Crystal record: RbAlHf2O6 (P4/mmm)

The formula and the starting structure were drawn at random, so another structure may well be more stable.

Method
VASP relaxed the cell in PBE, with PBE PAW potentials (O, Al, Rb_sv, Hf_pv), a 520 eV cutoff, Gaussian smearing of 0.02 eV. That geometry also served for the hybrid HSE06@PBE (GPAW). A copy was also relaxed with the machine-learned potential SevenNet-l3i5+D3(BJ).

Computing times, on virtual CPUs of a shared server
Method | k-points | One run
PBE (VASP) | 4×4×6 | not given
mBJ (VASP) | 4×4×6 | not given
HSE06@PBE (GPAW) | 3×3×4 | 2.8 min on 4 CPUs
SevenNet-l3i5+D3(BJ) | n/a | under 1 s on 1 CPU
One run is the wall time to compute the 10-atom cell from scratch, at fixed geometry with those k-points, plus any analysis of its bands, orbitals and charges, which differs between methods.

Structure
The crystal is tetragonal (P4/mmm). Its primitive cell in JSON:
{"lattice_angstrom": [[5.97, 0.0, 0.0], [0.0, 5.97, 0.0], [0.0, 0.0, 4.0874]], "species": ["O", "O", "O", "O", "O", "O", "Al", "Rb", "Hf", "Hf"], "fractional": [[0.5, 0.0, 0.5], [0.7815, 0.2185, 0.0], [0.2185, 0.7815, 0.0], [0.0, 0.5, 0.5], [0.2185, 0.2185, 0.0], [0.7815, 0.7815, 0.0], [0.0, 0.0, 0.0], [0.5, 0.5, 0.5], [0.0, 0.5, 0.0], [0.5, 0.0, 0.0]]}

Properties
Band gap (eV): PBE gives 2.40, HSE06@PBE gives 3.98
Formation energy (eV/atom): PBE gives −2.911, SevenNet-l3i5+D3(BJ) gives −2.958
Volume per atom (Å³): PBE gives 14.57, SevenNet-l3i5+D3(BJ) gives 14.43
Bulk modulus (GPa): SevenNet-l3i5+D3(BJ) gives 152

In PBE the gap is indirect; the valence edge is mainly O p.

Stability
At 0 K, SevenNet-l3i5+D3(BJ) finds no imaginary vibration in a supercell of 80 atoms.